Relaxed structures from a DFT study of these cases:
- tricarbonyl(trimethylenemethane)ruthenium adsorbed on a full inhibitor layer of (dimethylamino)trimethylsilane (bound by SiMe3(NMe2) → SiC5H14N* + ½ H2; 1.9 per nm²), less one molecule per cell, on bare Ru(0001)
- the reaction Ru(tmm)(CO)3 → Ru(tmm)(CO)3* (between the inhibitors; Ru(tmm)(CO)3 = tricarbonyl(trimethylenemethane)ruthenium) at a full inhibitor layer of (dimethylamino)trimethylsilane (bound by SiMe3(NMe2) → SiC5H14N* + ½ H2; 1.9 per nm²) on bare Ru(0001)
- the reaction Ru(tmm)(CO)3 → Ru(tmm)(CO)2* + CO* (Ru(tmm)(CO)3 = tricarbonyl(trimethylenemethane)ruthenium) at a full inhibitor layer of (dimethylamino)trimethylsilane (bound by SiMe3(NMe2) → SiC5H14N* + ½ H2; 1.9 per nm²), less one molecule per cell, on bare Ru(0001)
- the reaction Ru(tmm)(CO)3 → C7H5O3Ru* + H* (by C-H scission; Ru(tmm)(CO)3 = tricarbonyl(trimethylenemethane)ruthenium) at a full inhibitor layer of (dimethylamino)trimethylsilane (bound by SiMe3(NMe2) → SiC5H14N* + ½ H2; 1.9 per nm²) on bare Ru(0001)
- the reaction Ru(tmm)(CO)3 → Ru(tmm)(CO)2* + CO* (Ru(tmm)(CO)3 = tricarbonyl(trimethylenemethane)ruthenium) at a full inhibitor layer of (dimethylamino)trimethylsilane (bound by SiMe3(NMe2) → SiC5H14N* + ½ H2; 1.9 per nm²) on bare Ru(0001)
- tricarbonyl(trimethylenemethane)ruthenium adsorbed on a full inhibitor layer of (dimethylamino)trimethylsilane (bound by SiMe3(NMe2) → SiC5H14N* + ½ H2; 1.9 per nm²) on bare Ru(0001)

They can include metastable forms and reference structures, such as a clean host or a free molecule. Learned potentials proposed many of the starting structures, and made any amorphous part.

A slab (C22H48N3O3Ru101Si3), relaxed in r2SCAN+rVV10 with the first 50 atoms held:
180
Lattice="13.485 0 0 -6.7425 11.6784 0 0 0 27.5" pbc="T T F"
Ru 0 1.557 6
Ru 2.697 1.557 6
Ru 5.394 1.557 6
Ru 8.091 1.557 6
Ru 10.788 1.557 6
Ru -1.349 3.893 6
Ru 1.348 3.893 6
Ru 4.045 3.893 6
Ru 6.742 3.893 6
Ru 9.439 3.893 6
Ru -2.697 6.229 6
Ru 0 6.229 6
Ru 2.697 6.229 6
Ru 5.394 6.229 6
Ru 8.091 6.229 6
Ru -4.046 8.564 6
Ru -1.349 8.564 6
Ru 1.348 8.564 6
Ru 4.045 8.564 6
Ru 6.742 8.564 6
Ru -5.394 10.9 6
Ru -2.697 10.9 6
Ru 0 10.9 6
Ru 2.697 10.9 6
Ru 5.394 10.9 6
Ru 1.348 0.779 8.126
Ru 4.045 0.779 8.126
Ru 6.742 0.779 8.126
Ru 9.439 0.779 8.126
Ru 12.136 0.779 8.126
Ru 0 3.114 8.126
Ru 2.697 3.114 8.126
Ru 5.394 3.114 8.126
Ru 8.091 3.114 8.126
Ru 10.788 3.114 8.126
Ru -1.349 5.45 8.126
Ru 1.348 5.45 8.126
Ru 4.045 5.45 8.126
Ru 6.742 5.45 8.126
Ru 9.439 5.45 8.126
Ru -2.697 7.786 8.126
Ru 0 7.786 8.126
Ru 2.697 7.786 8.126
Ru 5.394 7.786 8.126
Ru 8.091 7.786 8.126
Ru -4.046 10.121 8.126
Ru -1.349 10.121 8.126
Ru 1.348 10.121 8.126
Ru 4.045 10.121 8.126
Ru 6.742 10.121 8.126
Ru 0.002 1.568 10.249
Ru 2.694 1.563 10.248
Ru 4.052 3.901 10.248
Ru 0.003 6.22 10.248
Ru 8.079 6.226 10.249
Ru -1.343 8.562 10.249
Ru 4.036 8.566 10.247
Ru 6.738 8.561 10.25
Ru 0.01 10.891 10.25
Ru 5.398 1.563 10.255
Ru 8.09 1.562 10.251
Ru 10.784 1.553 10.251
Ru -1.335 3.89 10.256
Ru 1.344 3.889 10.259
Ru 6.74 3.904 10.256
Ru 9.443 3.892 10.251
Ru -2.694 6.222 10.255
Ru 2.696 6.228 10.258
Ru 5.4 6.225 10.26
Ru -4.057 8.555 10.252
Ru 1.347 8.572 10.261
Ru -5.396 10.914 10.252
Ru -2.684 10.894 10.252
Ru 2.688 10.891 10.257
Ru 5.387 10.901 10.255
Ru 1.347 0.746 12.331
Ru 4.061 0.8 12.28
Ru 6.734 0.819 12.279
Ru 9.462 0.795 12.291
Ru 12.106 0.752 12.278
Ru 2.733 3.129 12.308
Ru 5.399 3.095 12.29
Ru 8.1 3.086 12.291
Ru 10.763 3.123 12.29
Ru 9.48 5.435 12.278
Ru -1.367 5.455 12.289
Ru 1.374 5.468 12.292
Ru 4.016 5.462 12.292
Ru 0.002 7.749 12.309
Ru -2.683 7.761 12.282
Ru 2.705 7.755 12.29
Ru 5.365 7.803 12.308
Ru 8.122 7.797 12.334
Ru -4.045 10.121 12.277
Ru -1.374 10.139 12.332
Ru 4.062 10.131 12.29
Ru 6.717 10.122 12.283
Ru -0.004 3.103 12.394
Ru 6.757 5.447 12.397
Ru 1.343 10.134 12.397
C 1.321 0.316 14.43
C 8.507 7.976 14.433
C -1.73 10.374 14.431
H 3.044 3.52 14.501
H 0.205 7.289 14.498
H 4.867 7.853 14.504
H 9.118 0.405 14.688
N -0.08 2.996 14.68
H 11.283 3.038 14.681
H 7.916 3.565 14.684
N 6.89 5.423 14.685
H -3.999 7.567 14.727
N 1.289 10.26 14.685
H -6.263 11.348 14.726
H -1.87 11.426 14.728
H 7.35 0.596 14.784
H 11.993 1.407 14.78
H 8.973 4.995 14.79
H -5.003 9.025 14.769
H -2.624 9.824 14.765
H -4.499 11.494 14.764
H 5.565 3.796 14.887
H 0.945 4.839 14.902
H -0.825 4.957 14.887
H 4.781 5.386 14.909
H 2.381 8.457 14.909
H 3.362 9.934 14.891
C -1.378 2.446 15.112
C 8.015 4.573 15.118
C 1.454 11.661 15.118
C 0.023 4.359 15.24
C 5.659 4.828 15.244
C 2.422 9.495 15.246
Si 1.237 1.917 15.336
Si 7.162 7.103 15.34
Si -0.301 9.65 15.337
C 2.826 2.891 15.384
C -0.244 7.786 15.378
C 5.523 7.992 15.383
H 3.672 2.207 15.497
H -1.258 7.389 15.479
H 5.69 9.068 15.484
H 8.269 0.042 16.211
H 12.02 2.482 16.205
H 2.821 3.574 16.24
H 8.025 4.475 16.211
H 0.344 7.448 16.238
H 4.937 7.655 16.246
H -0.002 4.342 16.34
H 5.688 4.81 16.344
H 2.42 9.527 16.346
C 0.813 1.592 17.148
O 10.918 0.041 17.188
O 10.696 4.752 17.227
C 7.654 6.904 17.153
C -0.378 10.174 17.15
H -0.001 0.874 17.261
H 8.681 6.551 17.268
H -0.588 11.239 17.266
O 6.762 2.217 17.363
H 1.699 1.155 17.62
H 7.597 7.893 17.619
H -1.205 9.627 17.616
C 10.384 0.918 17.694
H 0.558 2.494 17.712
C 10.243 3.824 17.721
H 6.995 6.241 17.72
H 0.526 9.937 17.719
C 7.814 2.254 17.813
Ru 9.525 2.324 18.669
C 11.007 2.382 20.348
C 8.986 1.067 20.443
H 11.623 1.494 20.417
H 11.525 3.329 20.441
H 9.555 0.149 20.518
C 8.86 3.476 20.471
H 7.92 0.981 20.611
H 7.791 3.445 20.641
H 9.328 4.448 20.567
C 9.635 2.306 20.744

A slab (C22H48N3O3Ru101Si3), relaxed in r2SCAN+rVV10 with the first 50 atoms held:
180
Lattice="13.485 0 0 -6.7425 11.6784 0 0 0 27.5" pbc="T T F"
Ru 0 1.557 6
Ru 2.697 1.557 6
Ru 5.394 1.557 6
Ru 8.091 1.557 6
Ru 10.788 1.557 6
Ru -1.349 3.893 6
Ru 1.348 3.893 6
Ru 4.045 3.893 6
Ru 6.742 3.893 6
Ru 9.439 3.893 6
Ru -2.697 6.229 6
Ru 0 6.229 6
Ru 2.697 6.229 6
Ru 5.394 6.229 6
Ru 8.091 6.229 6
Ru -4.046 8.564 6
Ru -1.349 8.564 6
Ru 1.348 8.564 6
Ru 4.045 8.564 6
Ru 6.742 8.564 6
Ru -5.394 10.9 6
Ru -2.697 10.9 6
Ru 0 10.9 6
Ru 2.697 10.9 6
Ru 5.394 10.9 6
Ru 1.348 0.779 8.126
Ru 4.045 0.779 8.126
Ru 6.742 0.779 8.126
Ru 9.439 0.779 8.126
Ru 12.136 0.779 8.126
Ru 0 3.114 8.126
Ru 2.697 3.114 8.126
Ru 5.394 3.114 8.126
Ru 8.091 3.114 8.126
Ru 10.788 3.114 8.126
Ru -1.349 5.45 8.126
Ru 1.348 5.45 8.126
Ru 4.045 5.45 8.126
Ru 6.742 5.45 8.126
Ru 9.439 5.45 8.126
Ru -2.697 7.786 8.126
Ru 0 7.786 8.126
Ru 2.697 7.786 8.126
Ru 5.394 7.786 8.126
Ru 8.091 7.786 8.126
Ru -4.046 10.121 8.126
Ru -1.349 10.121 8.126
Ru 1.348 10.121 8.126
Ru 4.045 10.121 8.126
Ru 6.742 10.121 8.126
Ru 0.004 1.563 10.239
Ru 2.685 1.565 10.246
Ru 10.789 1.556 10.25
Ru 0.004 6.229 10.232
Ru -4.053 8.549 10.22
Ru -1.336 8.556 10.231
Ru 6.746 8.563 10.25
Ru -5.398 10.9 10.226
Ru -2.707 10.9 10.236
Ru 5.404 1.57 10.253
Ru 8.094 1.556 10.251
Ru -1.338 3.897 10.252
Ru 1.344 3.878 10.263
Ru 4.046 3.895 10.255
Ru 6.732 3.908 10.26
Ru 9.438 3.895 10.254
Ru -2.69 6.223 10.253
Ru 2.698 6.232 10.254
Ru 5.4 6.227 10.26
Ru 8.073 6.227 10.255
Ru 1.355 8.568 10.256
Ru 4.036 8.565 10.251
Ru 0.013 10.906 10.252
Ru 2.692 10.901 10.251
Ru 5.402 10.911 10.264
Ru 12.134 0.739 12.293
Ru 4.058 0.779 12.319
Ru 6.748 0.81 12.285
Ru 9.464 0.807 12.287
Ru 5.389 3.101 12.294
Ru 8.099 3.083 12.288
Ru 10.754 3.137 12.289
Ru 2.709 3.163 12.314
Ru 9.469 5.444 12.271
Ru -1.366 5.463 12.286
Ru 1.367 5.467 12.283
Ru 4.008 5.458 12.293
Ru -2.675 7.793 12.293
Ru 2.703 7.757 12.289
Ru 5.378 7.816 12.305
Ru 8.133 7.809 12.346
Ru -1.334 10.098 12.281
Ru 4.074 10.141 12.285
Ru 6.699 10.13 12.298
Ru -4.05 10.187 12.297
Ru -0.051 3.132 12.388
Ru 6.741 5.443 12.395
Ru -0.015 7.805 12.356
Ru 1.382 10.148 12.394
Ru 1.382 0.782 12.535
C -4.01 11.538 13.828
H 3.697 0.515 14.095
C -1.037 8.669 14.078
H -1.432 9.757 14.166
H 4.818 7.76 14.468
C 8.445 7.842 14.471
H -1.872 8.088 14.518
N -0.279 3.086 14.59
H 11.62 1.678 14.671
Si 1 1.755 14.656
H 11.116 3.388 14.704
H 7.836 3.486 14.667
N 6.809 5.344 14.681
H -4.085 7.371 14.748
N 1.374 10.24 14.709
H 8.235 0.669 14.773
H 5.475 3.711 14.846
H 8.889 4.918 14.798
H -4.988 8.883 14.817
H -4.19 11.138 14.83
H 6.582 0.036 14.857
H 2.946 3.379 14.915
H 1.003 4.731 14.876
H -0.728 5.115 14.922
H 4.697 5.306 14.879
H 3.201 9.186 14.869
H 3.354 10.949 14.89
H 1.999 7.011 14.968
C 11.881 2.67 15.052
C 7.931 4.491 15.113
C 0.03 4.372 15.212
C 5.572 4.741 15.215
C 2.748 10.103 15.237
C 0.87 11.545 15.187
Si 0.336 8.876 15.318
Si 7.077 7.012 15.361
C 5.447 7.912 15.366
C 2.454 2.611 15.526
H 5.62 8.988 15.458
H 12.914 0.043 15.656
H 3.218 1.873 15.782
C 1.399 7.42 15.786
C 0.322 0.578 15.984
H 0.738 6.627 16.144
H 11.847 2.643 16.15
H 7.93 4.379 16.204
H 4.831 7.585 16.212
H -5.669 11.505 16.237
H 0.032 4.286 16.31
H 5.586 4.708 16.314
H 2.755 10.098 16.337
H 0.905 11.598 16.282
H 2.123 3.087 16.455
H 2.058 7.693 16.615
H -1.148 10.244 16.826
H 0.082 1.121 16.905
C -0.439 9.422 16.947
C 7.512 6.8 17.188
O 6.626 2.19 17.329
O 10.592 4.86 17.276
H 8.542 6.472 17.336
H -0.989 8.573 17.365
O 10.824 0.236 17.745
H 6.85 6.112 17.723
H 7.411 7.78 17.666
H 0.306 9.722 17.69
C 7.633 2.355 17.846
C 10.066 3.997 17.813
C 10.227 1.138 18.116
Ru 9.246 2.611 18.846
C 8.365 3.96 20.402
H 8.808 4.949 20.421
H 7.284 3.923 20.452
C 8.525 1.57 20.693
C 10.526 2.915 20.656
H 11.019 3.878 20.688
H 7.448 1.478 20.75
H 9.093 0.684 20.945
H 11.138 2.058 20.907
C 9.119 2.854 20.906

A slab (C22H48N3O3Ru101Si3), relaxed in r2SCAN+rVV10 with the first 50 atoms held:
180
Lattice="13.485 0 0 -6.7425 11.6784 0 0 0 27.5" pbc="T T F"
Ru 0 1.557 6
Ru 2.697 1.557 6
Ru 5.394 1.557 6
Ru 8.091 1.557 6
Ru 10.788 1.557 6
Ru -1.349 3.893 6
Ru 1.348 3.893 6
Ru 4.045 3.893 6
Ru 6.742 3.893 6
Ru 9.439 3.893 6
Ru -2.697 6.229 6
Ru 0 6.229 6
Ru 2.697 6.229 6
Ru 5.394 6.229 6
Ru 8.091 6.229 6
Ru -4.046 8.564 6
Ru -1.349 8.564 6
Ru 1.348 8.564 6
Ru 4.045 8.564 6
Ru 6.742 8.564 6
Ru -5.394 10.9 6
Ru -2.697 10.9 6
Ru 0 10.9 6
Ru 2.697 10.9 6
Ru 5.394 10.9 6
Ru 1.348 0.779 8.126
Ru 4.045 0.779 8.126
Ru 6.742 0.779 8.126
Ru 9.439 0.779 8.126
Ru 12.136 0.779 8.126
Ru 0 3.114 8.126
Ru 2.697 3.114 8.126
Ru 5.394 3.114 8.126
Ru 8.091 3.114 8.126
Ru 10.788 3.114 8.126
Ru -1.349 5.45 8.126
Ru 1.348 5.45 8.126
Ru 4.045 5.45 8.126
Ru 6.742 5.45 8.126
Ru 9.439 5.45 8.126
Ru -2.697 7.786 8.126
Ru 0 7.786 8.126
Ru 2.697 7.786 8.126
Ru 5.394 7.786 8.126
Ru 8.091 7.786 8.126
Ru -4.046 10.121 8.126
Ru -1.349 10.121 8.126
Ru 1.348 10.121 8.126
Ru 4.045 10.121 8.126
Ru 6.742 10.121 8.126
Ru 5.392 1.569 10.238
Ru 9.446 3.893 10.22
Ru -2.696 6.235 10.247
Ru 2.704 6.234 10.248
Ru 5.386 6.236 10.25
Ru -4.043 8.562 10.243
Ru -1.346 8.555 10.217
Ru 1.34 8.562 10.242
Ru 4.051 8.559 10.242
Ru 6.73 8.562 10.218
Ru -2.697 10.887 10.242
Ru 2.687 10.896 10.201
Ru 0.003 1.578 10.271
Ru 2.684 1.565 10.252
Ru 8.11 1.572 10.286
Ru 10.775 1.551 10.26
Ru -1.344 3.882 10.273
Ru 1.349 3.89 10.271
Ru 4.047 3.899 10.267
Ru 6.746 3.889 10.264
Ru 0 6.227 10.257
Ru 8.083 6.226 10.261
Ru -5.393 10.919 10.252
Ru 0.001 10.886 10.261
Ru 5.394 10.915 10.255
Ru 4.047 0.739 12.28
Ru 6.702 0.741 12.287
Ru 12.144 0.814 12.298
Ru 2.724 3.119 12.3
Ru 5.382 3.147 12.317
Ru -1.339 5.5 12.268
Ru 1.368 5.488 12.3
Ru 4.066 5.488 12.284
Ru 6.708 5.453 12.305
Ru 9.452 5.531 12.306
Ru -2.676 7.808 12.278
Ru -0.015 7.804 12.285
Ru 2.716 7.761 12.278
Ru 8.065 7.805 12.302
Ru -4.049 10.105 12.275
Ru -1.368 10.146 12.338
Ru 1.364 10.101 12.319
Ru 4.037 10.148 12.29
Ru 6.736 10.107 12.289
Ru 9.454 0.747 12.424
Ru 1.324 0.779 12.357
Ru 10.786 3.095 12.406
Ru 0.015 3.166 12.419
Ru 5.397 7.797 12.371
Ru 8.073 3.12 12.459
C 9.762 4.058 13.874
C 6.586 8.528 13.998
C 2.723 10.897 14
H 3.64 10.199 14.138
C -1.513 11.396 14.053
H 4.332 0.425 14.201
C 7.223 2.696 14.162
H 7.624 8.08 14.219
H 6.742 9.653 14.182
H 1.812 10.206 14.186
H 6.105 0.365 14.305
H 3.501 3.335 14.323
H 1.905 5.004 14.321
O 9.741 5.202 14.396
C 1.119 0.693 14.495
H 7.007 5.41 14.637
H 0.25 5.705 14.558
Ru 9.206 2.26 14.718
O 6.128 2.736 14.669
N 0.322 3.609 14.718
H -0.782 7.905 14.673
H 0.145 0.272 14.78
C 0.951 4.928 14.884
H -4.068 9.753 14.902
H -4.876 11.666 14.884
H 11.597 0.644 14.967
H -1.56 4.495 15.048
H -3.072 8.311 15.045
H 3.691 6.824 15.067
C 9.512 0.125 15.167
C 3.128 2.93 15.289
H 5.376 5.273 15.342
H 0.872 7.917 15.308
Si 1.384 2.284 15.369
H -1.503 2.769 15.388
H 3.329 8.515 15.36
H 3.84 2.148 15.549
C -0.948 3.696 15.467
C -3.275 9.285 15.501
H 7.397 0.145 15.56
C 10.696 0.818 15.55
C 6.42 5.454 15.599
C -0.183 8.069 15.581
Si -1.754 10.358 15.644
C 3.94 7.677 15.702
Si 5.764 8.081 15.677
C 8.35 0.558 15.856
H 1.209 5.144 15.931
H 3.267 3.747 16.006
H 8.719 6.758 16.139
N -0.403 9.392 16.114
H 6.778 4.616 16.202
C 9.282 3.189 16.338
N 6.593 6.698 16.297
H -0.462 7.285 16.305
H -0.761 3.926 16.523
H -3.681 9.105 16.502
H 5.417 10.381 16.474
H 10.856 1.025 16.604
H 3.656 7.448 16.735
C 6.056 9.552 16.794
H 7.089 9.908 16.76
H 3.702 0.373 16.864
H 8.439 0.792 16.91
C 7.918 6.823 16.887
H 1.484 9.578 17.034
C -2.061 11.594 17.022
H 5.415 0.725 17.055
C 0.996 2.094 17.2
O 9.405 3.731 17.349
C 0.416 9.628 17.286
H -0.002 1.685 17.373
H 8.006 7.773 17.416
H 1.713 1.391 17.636
H 8.078 6.016 17.608
H 0.221 10.608 17.715
H 1.082 3.03 17.76
H 5.802 9.318 17.831
H -2.086 11.105 17.999
H 0.224 8.872 18.061

A slab (C22H48N3O3Ru101Si3), relaxed in r2SCAN+rVV10 with the first 50 atoms held:
180
Lattice="13.485 0 0 -6.7425 11.6784 0 0 0 27.5" pbc="T T F"
Ru 0 1.557 6
Ru 2.697 1.557 6
Ru 5.394 1.557 6
Ru 8.091 1.557 6
Ru 10.788 1.557 6
Ru -1.349 3.893 6
Ru 1.348 3.893 6
Ru 4.045 3.893 6
Ru 6.742 3.893 6
Ru 9.439 3.893 6
Ru -2.697 6.229 6
Ru 0 6.229 6
Ru 2.697 6.229 6
Ru 5.394 6.229 6
Ru 8.091 6.229 6
Ru -4.046 8.564 6
Ru -1.349 8.564 6
Ru 1.348 8.564 6
Ru 4.045 8.564 6
Ru 6.742 8.564 6
Ru -5.394 10.9 6
Ru -2.697 10.9 6
Ru 0 10.9 6
Ru 2.697 10.9 6
Ru 5.394 10.9 6
Ru 1.348 0.779 8.126
Ru 4.045 0.779 8.126
Ru 6.742 0.779 8.126
Ru 9.439 0.779 8.126
Ru 12.136 0.779 8.126
Ru 0 3.114 8.126
Ru 2.697 3.114 8.126
Ru 5.394 3.114 8.126
Ru 8.091 3.114 8.126
Ru 10.788 3.114 8.126
Ru -1.349 5.45 8.126
Ru 1.348 5.45 8.126
Ru 4.045 5.45 8.126
Ru 6.742 5.45 8.126
Ru 9.439 5.45 8.126
Ru -2.697 7.786 8.126
Ru 0 7.786 8.126
Ru 2.697 7.786 8.126
Ru 5.394 7.786 8.126
Ru 8.091 7.786 8.126
Ru -4.046 10.121 8.126
Ru -1.349 10.121 8.126
Ru 1.348 10.121 8.126
Ru 4.045 10.121 8.126
Ru 6.742 10.121 8.126
Ru 0.02 1.571 10.243
Ru 2.701 1.572 10.244
Ru 10.78 1.559 10.245
Ru -1.349 3.893 10.248
Ru 4.049 3.898 10.248
Ru 9.435 3.888 10.223
Ru 2.705 6.208 10.223
Ru 1.337 8.564 10.232
Ru 4.07 8.572 10.205
Ru -2.68 10.891 10.217
Ru 2.68 10.891 10.229
Ru 5.402 10.892 10.242
Ru 5.394 1.558 10.251
Ru 8.087 1.564 10.254
Ru 1.338 3.89 10.288
Ru 6.743 3.887 10.259
Ru -2.703 6.209 10.262
Ru 0.001 6.226 10.254
Ru 8.089 6.219 10.264
Ru 5.39 6.252 10.275
Ru -4.05 8.563 10.256
Ru -1.342 8.568 10.261
Ru 6.733 8.56 10.286
Ru -5.379 10.902 10.256
Ru 0.008 10.892 10.265
Ru 12.132 0.778 12.243
Ru 1.319 0.76 12.324
Ru 4.053 0.772 12.305
Ru 6.734 0.827 12.291
Ru 9.419 0.811 12.308
Ru 2.721 3.124 12.309
Ru 5.39 3.111 12.287
Ru 8.07 3.126 12.288
Ru 10.749 3.131 12.266
Ru 4.064 5.438 12.289
Ru 6.705 5.402 12.323
Ru -1.33 5.454 12.291
Ru 1.355 5.454 12.316
Ru -2.673 7.733 12.307
Ru 2.681 7.747 12.298
Ru -0.038 7.816 12.292
Ru -3.995 10.133 12.296
Ru 4.052 10.131 12.31
Ru -0.048 3.11 12.37
Ru 9.43 5.477 12.36
Ru 8.125 7.749 12.373
Ru -1.339 10.131 12.377
Ru 1.327 10.089 12.42
Ru 6.761 10.169 12.364
Ru 5.339 7.808 12.464
C 6.724 8.585 13.725
C 2.694 10.794 13.82
C -2.562 10.886 13.972
H 3.881 0.327 14.132
C 9.455 6.624 14.159
C 2.308 7.25 14.198
H -3.543 10.322 14.19
H 8.788 7.527 14.285
O 9.402 0.247 14.387
C 0.888 0.389 14.399
H 11.735 1.302 14.409
H 10.92 2.932 14.369
H -3.02 7.01 14.444
H 2.742 3.512 14.497
H 6.782 4.579 14.543
Ru 3.311 8.919 14.542
N -0.439 2.995 14.59
H 6.684 11.538 14.604
H -1.334 4.907 14.696
O 1.792 6.28 14.702
C 11.757 2.331 14.798
H -5.08 11.429 14.834
H 8.355 2.928 14.913
H 6.412 6.288 14.903
O 6.954 8.724 14.908
H 7.166 0.153 14.983
H 0.394 4.864 15.13
C -0.545 4.331 15.208
Si 0.87 1.976 15.335
C 6.908 5.39 15.281
H -0.345 8.727 15.319
C 2.456 2.952 15.407
H 5.99 1.362 15.506
H 3.277 2.268 15.641
C 6.39 0.366 15.723
Si 8.703 5.72 15.667
Si -1.706 10.775 15.664
H 11.51 2.265 15.865
H -1.978 8.327 15.858
C 8.7 2.991 15.954
C -1.148 9.025 15.998
H 5.509 10.02 15.96
H 9.339 2.119 16.121
H 5.239 7.663 16.146
C 4.438 10.148 16.057
H 4.044 11.156 16.114
H 2.403 3.709 16.197
N 9.431 4.225 16.196
H 6.355 5.066 16.17
C 4.168 7.785 16.245
H -0.843 4.249 16.26
H -4.202 9.699 16.259
H 3.586 6.905 16.494
C 2.254 9.219 16.463
H 1.812 10.206 16.537
H 7.819 2.884 16.606
C 3.667 9.078 16.59
H 6.879 0.404 16.701
H 1.618 8.38 16.716
N -2.908 11.261 16.831
H 8.167 7.784 16.875
H -0.796 8.926 17.029
C 0.356 1.692 17.123
C 8.788 6.916 17.104
C -3.961 10.309 17.134
H -0.457 0.967 17.217
H -3.687 7.273 17.314
H -4.885 10.82 17.428
H 10.772 3.321 17.54
C 10.105 4.19 17.482
H 0.059 2.613 17.632
H -2.773 5.083 17.633
H 4.89 1.17 17.719
H 1.211 1.289 17.67
C 4.168 0.398 17.984
H 8.401 6.452 18.015
H -3.686 9.624 17.95
H 9.405 4.11 18.329
H 3.272 0.901 18.364
H -2.158 11.488 18.818

A slab (C15H42N3Ru100Si3), relaxed in r2SCAN+rVV10 with the first 50 atoms held:
163
Lattice="13.485 0 0 -6.7425 11.6784 0 0 0 25" pbc="T T F"
Ru 0 1.557 6
Ru 2.697 1.557 6
Ru 5.394 1.557 6
Ru 8.091 1.557 6
Ru 10.788 1.557 6
Ru -1.349 3.893 6
Ru 1.348 3.893 6
Ru 4.045 3.893 6
Ru 6.742 3.893 6
Ru 9.439 3.893 6
Ru -2.697 6.229 6
Ru 0 6.229 6
Ru 2.697 6.229 6
Ru 5.394 6.229 6
Ru 8.091 6.229 6
Ru -4.046 8.564 6
Ru -1.349 8.564 6
Ru 1.348 8.564 6
Ru 4.045 8.564 6
Ru 6.742 8.564 6
Ru -5.394 10.9 6
Ru -2.697 10.9 6
Ru 0 10.9 6
Ru 2.697 10.9 6
Ru 5.394 10.9 6
Ru 1.348 0.779 8.126
Ru 4.045 0.779 8.126
Ru 6.742 0.779 8.126
Ru 9.439 0.779 8.126
Ru 12.136 0.779 8.126
Ru 0 3.114 8.126
Ru 2.697 3.114 8.126
Ru 5.394 3.114 8.126
Ru 8.091 3.114 8.126
Ru 10.788 3.114 8.126
Ru -1.349 5.45 8.126
Ru 1.348 5.45 8.126
Ru 4.045 5.45 8.126
Ru 6.742 5.45 8.126
Ru 9.439 5.45 8.126
Ru -2.697 7.786 8.126
Ru 0 7.786 8.126
Ru 2.697 7.786 8.126
Ru 5.394 7.786 8.126
Ru 8.091 7.786 8.126
Ru -4.046 10.121 8.126
Ru -1.349 10.121 8.126
Ru 1.348 10.121 8.126
Ru 4.045 10.121 8.126
Ru 6.742 10.121 8.126
Ru -0.01 1.556 10.235
Ru 5.393 1.574 10.246
Ru 4.049 3.893 10.23
Ru 2.697 6.226 10.249
Ru -1.347 8.557 10.234
Ru 4.05 8.556 10.249
Ru 6.725 8.559 10.218
Ru -5.395 10.895 10.244
Ru 0.003 10.888 10.247
Ru 2.694 1.571 10.251
Ru 8.095 1.565 10.256
Ru 10.788 1.557 10.258
Ru -1.358 3.9 10.252
Ru 1.357 3.903 10.262
Ru 6.743 3.884 10.26
Ru 9.431 3.894 10.263
Ru -2.695 6.227 10.254
Ru -0.001 6.219 10.256
Ru 5.392 6.239 10.263
Ru 8.093 6.227 10.263
Ru -4.036 8.557 10.254
Ru 1.345 8.567 10.261
Ru -2.696 10.89 10.252
Ru 2.686 10.901 10.255
Ru 5.392 10.907 10.252
Ru 1.345 0.785 12.302
Ru 4.075 0.761 12.303
Ru 6.743 0.772 12.319
Ru 9.459 0.781 12.305
Ru 12.091 0.765 12.299
Ru -0.002 3.111 12.314
Ru 5.372 3.149 12.295
Ru 8.096 3.112 12.31
Ru 10.768 3.115 12.304
Ru -1.367 5.445 12.303
Ru 4.032 5.449 12.295
Ru 6.746 5.406 12.329
Ru 9.466 5.448 12.308
Ru 1.365 5.487 12.31
Ru -2.697 7.783 12.292
Ru 0.001 7.778 12.323
Ru 2.723 7.776 12.3
Ru 8.103 7.787 12.317
Ru -4.039 10.111 12.283
Ru 1.396 10.105 12.307
Ru 4.012 10.15 12.293
Ru 6.73 10.125 12.317
Ru 2.637 3.106 12.377
Ru 5.399 7.796 12.387
Ru -1.367 10.166 12.351
C 1.411 2.355 13.985
C 6.689 8.561 13.954
C -1.374 11.553 14.003
H 7.776 8.167 14.144
H 6.812 9.712 14.145
H 6.278 0.531 14.249
H 4.471 0.578 14.196
H 1.292 1.208 14.157
H 0.331 2.734 14.177
H 0.117 7.827 14.332
H 7.003 5.362 14.403
H 4.265 3.694 15.048
H 1.571 9.697 14.952
H 5.344 5.503 15.089
H 3.764 7.363 15.118
H -1.49 7.672 15.138
H -3.33 8.817 15.107
H 1.827 6.068 15.176
H -3.982 10.44 15.243
H -0.472 4.889 15.309
C -0.458 7.972 15.31
C 6.397 5.456 15.364
H 3.851 9.066 15.516
H 4.42 2.05 15.626
H 8.864 6.468 15.632
Si -1.547 10.518 15.588
Si 2.071 2.809 15.718
Si 6.069 8.124 15.698
C -3.242 9.75 15.668
C 3.917 2.997 15.813
C 4.22 8.077 15.806
N -0.334 9.302 15.79
H 6.597 4.514 15.889
C 1.049 9.707 15.931
H 0.023 7.257 15.982
C 2.042 5.544 16.125
N 6.796 6.599 16.121
N 1.347 4.284 16.233
C -0.094 4.433 16.241
H 3.119 5.396 16.18
H 1.126 10.714 16.343
H -0.587 3.465 16.353
H 1.923 0.463 16.513
C 8.197 6.533 16.509
H 1.588 9.016 16.589
H -3.513 9.561 16.712
H 6.147 10.373 16.651
H 0.414 1.306 16.827
C 1.501 1.419 16.835
H 4.228 3.352 16.8
H 3.891 7.869 16.829
H 7.736 9.637 16.805
H 6.19 0.738 16.916
H 1.758 6.212 16.95
C 6.668 9.439 16.879
H -0.41 5.067 17.079
H 8.373 5.642 17.122
H 8.476 7.409 17.093
C -1.337 11.67 17.056
H 4.478 0.531 17.259
H 1.814 1.596 17.867
H 6.435 9.173 17.913
H -1.096 11.083 17.946
